Relaxed structures: Ag3PO4

In Ag3PO4, one P atom in 4 was replaced by Si, Ge or As. All runs used one cell of 32 atoms, in which the atoms and the lattice relaxed.

Ag3PO4 (P-1), relaxed in r2SCAN:
{"group": "P-1", "cell": {"a": 4.943, "b": 5.573, "c": 9.321, "alpha": 86.53, "beta": 74.64, "gamma": 63.67}, "sites": [["Ag", "1a", 0, 0, 0], ["Ag", "1h", 0.5, 0.5, 0.5], ["Ag", "2i", 0.0885, 0.1216, 0.5954], ["Ag", "2i", 0.3054, 0.3784, 0.9046], ["O", "2i", 0.078, 0.4974, 0.7225], ["O", "2i", 0.2021, 0.9973, 0.2225], ["O", "2i", 0.3671, 0.2211, 0.389], ["O", "2i", 0.4772, 0.2789, 0.111], ["P", "2i", 0.2416, 0.25, 0.25]]}

Ag3PO4 (P-1), relaxed in PBEsol:
{"group": "P-1", "cell": {"a": 4.926, "b": 5.501, "c": 9.282, "alpha": 86.31, "beta": 74.63, "gamma": 63.41}, "sites": [["Ag", "1a", 0, 0, 0], ["Ag", "1h", 0.5, 0.5, 0.5], ["Ag", "2i", 0.0856, 0.1227, 0.5933], ["Ag", "2i", 0.3016, 0.3772, 0.9068], ["O", "2i", 0.0845, 0.4914, 0.7232], ["O", "2i", 0.201, 0.9914, 0.2232], ["O", "2i", 0.3658, 0.222, 0.3906], ["O", "2i", 0.4782, 0.2781, 0.1096], ["P", "2i", 0.2389, 0.25, 0.25]]}

Ag3PO4 (P-1), relaxed in r2SCAN+rVV10:
{"group": "P-1", "cell": {"a": 4.928, "b": 5.492, "c": 9.316, "alpha": 86.26, "beta": 74.68, "gamma": 63.35}, "sites": [["Ag", "1a", 0, 0, 0], ["Ag", "1h", 0.5, 0.5, 0.5], ["Ag", "2i", 0.0882, 0.1212, 0.5949], ["Ag", "2i", 0.3043, 0.3787, 0.9051], ["O", "2i", 0.082, 0.494, 0.7214], ["O", "2i", 0.2028, 0.9939, 0.2214], ["O", "2i", 0.3689, 0.2181, 0.3887], ["O", "2i", 0.4756, 0.2819, 0.1114], ["P", "2i", 0.241, 0.25, 0.25]]}

Si substituting for P in Ag3PO4 (P-1), 1 in 4, relaxed in r2SCAN:
32
Lattice="4.9344 2.476 -0.057 -4.9376 7.434 0.0424 0.6275 -2.4909 8.9596" pbc="T T T"
Ag 1.922 2.755 0.83
Ag -2.988 5.218 0.836
O -1.239 8.277 0.945
O -1.408 3.211 1.075
O 0.136 6.37 1.861
O 0.201 1.553 2.081
P -1.039 7.349 2.167
P -1.102 2.358 2.323
O -2.331 6.533 2.433
O 2.653 3.86 2.552
O -0.716 8.204 3.407
O -0.92 3.285 3.551
Ag 0.817 5.21 3.587
Ag 0.879 0.282 3.685
Ag 2.845 2.428 4.542
Ag -2.183 5.006 4.486
Ag -0.229 7.192 5.329
O 1.439 -0.858 5.416
Ag -0.232 2.207 5.371
O 1.409 4.137 5.434
O 2.999 1.039 6.416
O -2.017 3.448 6.43
Si 1.697 0.087 6.727
P 1.688 5.025 6.671
O 0.372 1.013 7.04
O 0.453 5.912 6.964
O 1.978 4.134 7.899
O 1.969 -0.849 8.045
Ag 3.667 2.162 8.101
Ag -1.344 4.727 8.068
Ag 0.569 2.455 8.865
Ag -4.267 4.965 8.993

Si substituting for P in Ag3PO4 (P-1), 1 in 4, relaxed in PBEsol:
32
Lattice="4.8659 2.4699 -0.0527 -4.8669 7.4113 0.0349 0.627 -2.4864 8.9184" pbc="T T T"
Ag 1.891 2.756 0.823
Ag -2.942 5.222 0.803
O -1.214 8.237 0.919
O -1.403 3.182 1.066
O 0.17 6.312 1.834
O 0.221 1.513 2.071
P -1.013 7.297 2.145
P -1.092 2.322 2.319
O -2.315 6.478 2.416
O 2.587 3.81 2.561
O -0.689 8.162 3.389
O -0.904 3.259 3.551
Ag 0.809 5.21 3.581
Ag 0.873 0.292 3.684
Ag 2.805 2.423 4.531
Ag -2.144 4.993 4.456
Ag -0.227 2.187 5.342
Ag -0.223 7.155 5.273
O 1.423 -0.849 5.38
O 1.383 4.144 5.398
O 2.997 1.061 6.38
O -1.961 3.476 6.388
P 1.666 5.044 6.636
Si 1.686 0.104 6.699
O 0.42 5.938 6.929
O 0.354 1.036 7.023
O 1.956 4.146 7.871
O 1.96 -0.845 8.019
Ag -1.307 4.695 8.039
Ag 3.626 2.143 8.08
Ag 0.58 2.443 8.822
Ag 0.667 -2.458 8.909

Si substituting for P in Ag3PO4 (P-1), 1 in 4, relaxed in r2SCAN+rVV10:
32
Lattice="4.8433 2.4736 -0.0678 -4.8407 7.4153 0.0505 0.596 -2.4876 8.9632" pbc="T T T"
Ag 1.882 2.755 0.823
Ag -2.935 5.208 0.837
O -1.225 8.266 0.948
O -1.392 3.212 1.079
O 0.149 6.356 1.853
O 0.217 1.551 2.078
P -1.02 7.336 2.167
P -1.083 2.358 2.326
O -2.311 6.52 2.44
O 2.585 3.857 2.552
O -0.693 8.191 3.406
O -0.896 3.287 3.551
Ag 0.801 5.203 3.588
Ag 0.861 0.285 3.691
Ag 2.797 2.425 4.541
Ag -2.15 4.988 4.487
Ag -0.234 7.166 5.32
O 1.394 -0.865 5.418
Ag -0.227 2.201 5.366
O 1.367 4.121 5.433
O 2.948 1.034 6.415
O -1.971 3.436 6.434
Si 1.65 0.08 6.728
P 1.646 5.009 6.668
O 0.329 1.009 7.043
O 0.413 5.897 6.967
O 1.937 4.117 7.895
O 1.918 -0.855 8.045
Ag 3.577 2.158 8.105
Ag -1.335 4.705 8.081
Ag 0.541 2.445 8.867
Ag 0.629 -2.465 8.956

Ge substituting for P in Ag3PO4 (P-1), 1 in 4, relaxed in r2SCAN:
32
Lattice="4.9497 2.4847 -0.0633 -4.949 7.4523 0.0283 0.6269 -2.5156 9.0338" pbc="T T T"
Ag -4.941 7.449 0.036
Ag -3.015 5.236 0.808
Ag 1.952 2.756 0.871
O -1.225 8.258 0.93
O -1.442 3.218 1.113
O 0.14 6.354 1.863
O 0.198 1.568 2.093
P -1.039 7.335 2.159
P -1.107 2.363 2.351
O -2.337 6.525 2.413
O 2.676 3.863 2.593
O -0.723 8.192 3.398
O -0.911 3.291 3.577
Ag 0.834 5.206 3.6
Ag 0.875 0.291 3.681
Ag -2.175 4.99 4.467
Ag 2.89 2.445 4.575
Ag -0.226 7.18 5.314
O 1.435 -0.912 5.358
Ag -0.235 2.229 5.409
O 1.412 4.146 5.464
O 3.113 1.099 6.457
O -2.048 3.466 6.464
P 1.678 5.044 6.699
Ge 1.71 0.074 6.787
O 0.431 5.923 6.978
O 0.295 1.081 7.139
O 1.964 4.162 7.935
Ag -1.328 4.694 8.121
O 1.991 -0.93 8.205
Ag 3.673 2.172 8.207
Ag 0.577 2.46 8.961

Ge substituting for P in Ag3PO4 (P-1), 1 in 4, relaxed in PBEsol:
32
Lattice="4.8815 2.4788 -0.0604 -4.8813 7.4352 0.0229 0.6244 -2.5123 8.9872" pbc="T T T"
Ag -0.001 0.003 0.015
Ag -2.971 5.244 0.774
Ag 1.916 2.761 0.862
O -1.201 8.224 0.904
O -1.438 3.19 1.103
O 0.172 6.3 1.833
O 0.22 1.537 2.088
P -1.016 7.287 2.135
P -1.097 2.332 2.347
O -2.324 6.476 2.392
O 2.612 3.816 2.601
O -0.698 8.152 3.379
O -0.899 3.272 3.577
Ag 0.823 5.208 3.589
Ag 0.87 0.305 3.682
Ag -2.14 4.977 4.433
Ag 2.856 2.446 4.565
O 1.419 -0.911 5.315
Ag -0.224 7.151 5.257
Ag -0.228 2.212 5.381
O 1.384 4.157 5.423
O 3.108 1.116 6.414
O -1.996 3.497 6.421
P 1.652 5.067 6.661
Ge 1.696 0.084 6.754
O 0.395 5.952 6.938
O 0.274 1.1 7.119
O 1.937 4.176 7.901
Ag -1.296 4.67 8.087
O 1.976 -0.934 8.177
Ag 3.631 2.15 8.177
Ag 0.582 2.45 8.909

Ge substituting for P in Ag3PO4 (P-1), 1 in 4, relaxed in r2SCAN+rVV10:
32
Lattice="4.8504 2.4827 -0.0731 -4.8443 7.4354 0.0382 0.595 -2.5103 9.0418" pbc="T T T"
Ag 4.845 2.48 -0.067
Ag -2.958 5.226 0.812
Ag 1.908 2.756 0.863
O -1.21 8.248 0.937
O -1.423 3.222 1.119
O 0.157 6.344 1.861
O 0.215 1.565 2.087
P -1.019 7.324 2.164
P -1.085 2.364 2.353
O -2.313 6.512 2.424
O 2.601 3.862 2.593
O -0.701 8.184 3.4
O -0.882 3.291 3.577
Ag 0.816 5.201 3.607
Ag 0.855 0.293 3.688
Ag -2.137 4.974 4.473
Ag 2.832 2.442 4.578
Ag -0.232 7.16 5.31
O 1.39 -0.915 5.364
Ag -0.229 2.223 5.407
O 1.369 4.134 5.468
O 3.06 1.096 6.462
O -1.998 3.457 6.474
P 1.633 5.031 6.703
Ge 1.66 0.07 6.792
O 0.388 5.911 6.985
O 0.254 1.082 7.147
O 1.919 4.148 7.937
Ag -1.314 4.673 8.142
O 1.935 -0.933 8.208
Ag 3.576 2.173 8.216
Ag 0.554 2.448 8.974

As substituting for P in Ag3PO4 (P-1), 1 in 4, relaxed in r2SCAN:
32
Lattice="5.0112 2.4768 -0.0356 -5.0104 7.4289 0.0287 0.6724 -2.4824 9.0531" pbc="T T T"
Ag 0.004 4.965 0.03
Ag -0.042 9.875 0.01
Ag 1.986 2.722 0.897
Ag -3.078 5.223 0.864
O -1.311 8.238 1.006
O -1.356 3.325 1.053
O 0.162 1.552 2.007
O 0.154 6.447 1.998
P -1.085 2.427 2.284
P -1.085 7.346 2.254
O 2.699 3.998 2.528
O -2.339 6.471 2.504
O -0.833 3.321 3.524
O -0.841 8.238 3.496
Ag 0.868 0.272 3.624
Ag 0.896 5.191 3.648
Ag 2.879 2.481 4.509
Ag -2.164 4.929 4.496
Ag -0.205 7.133 5.341
O 1.487 -0.893 5.415
Ag -0.214 2.241 5.376
O 1.531 4.11 5.523
O 3.132 1.027 6.509
O -2.023 3.439 6.535
As 1.761 0.06 6.794
P 1.754 5.016 6.761
O 0.497 5.894 7.003
O 0.413 1.051 7.101
O 1.991 4.141 8.019
O 2.019 -0.929 8.149
Ag 3.698 2.239 8.234
Ag -1.257 4.656 8.192

As substituting for P in Ag3PO4 (P-1), 1 in 4, relaxed in PBEsol:
32
Lattice="4.9304 2.4711 -0.0431 -4.9267 7.4057 0.0291 0.6501 -2.4815 9.0192" pbc="T T T"
Ag 4.884 2.444 -0.024
Ag 0.005 4.948 0.02
Ag -3.032 5.224 0.836
Ag 1.944 2.735 0.867
O -1.343 3.297 1.041
O -1.287 8.206 0.987
O 0.19 1.519 2.006
O 0.178 6.39 1.975
P -1.066 7.298 2.237
P -1.072 2.393 2.279
O 2.626 3.948 2.519
O -2.335 6.425 2.487
O -0.828 3.301 3.524
O -0.82 8.195 3.488
Ag 0.858 0.288 3.636
Ag 0.883 5.189 3.644
Ag 2.836 2.472 4.495
Ag -2.132 4.914 4.476
Ag -0.219 2.215 5.34
Ag -0.213 7.096 5.298
O 1.455 -0.893 5.378
O 1.499 4.108 5.482
O 3.109 1.051 6.477
O -1.966 3.455 6.51
P 1.719 5.023 6.727
As 1.724 0.076 6.766
O 0.452 5.905 6.97
O 0.363 1.075 7.078
O 1.952 4.137 7.99
O 1.977 -0.929 8.131
Ag 3.64 2.207 8.213
Ag -1.242 4.627 8.177

As substituting for P in Ag3PO4 (P-1), 1 in 4, relaxed in r2SCAN+rVV10:
32
Lattice="4.9161 2.4693 -0.0417 -4.9153 7.4063 0.0343 0.6488 -2.4754 9.0616" pbc="T T T"
Ag 0.01 4.95 0.033
Ag -0.043 9.844 0.004
Ag 1.949 2.717 0.889
Ag -3.02 5.211 0.862
O -1.305 8.209 1.013
O -1.349 3.315 1.062
O 0.172 1.533 1.992
O 0.168 6.42 1.993
P -1.067 2.413 2.286
P -1.068 7.319 2.259
O 2.626 3.976 2.537
O -2.315 6.439 2.523
O -0.802 3.305 3.523
O -0.818 8.215 3.496
Ag 0.846 0.274 3.629
Ag 0.875 5.182 3.658
Ag 2.808 2.47 4.509
Ag -2.124 4.912 4.506
Ag -0.208 7.112 5.341
O 1.444 -0.887 5.422
Ag -0.215 2.224 5.375
O 1.477 4.099 5.531
O 3.087 1.039 6.503
O -1.975 3.437 6.532
As 1.722 0.067 6.798
P 1.711 5.005 6.766
O 0.46 5.888 7.02
O 0.38 1.061 7.119
O 1.956 4.13 8.02
O 1.987 -0.925 8.149
Ag 3.619 2.229 8.245
Ag -1.242 4.634 8.208
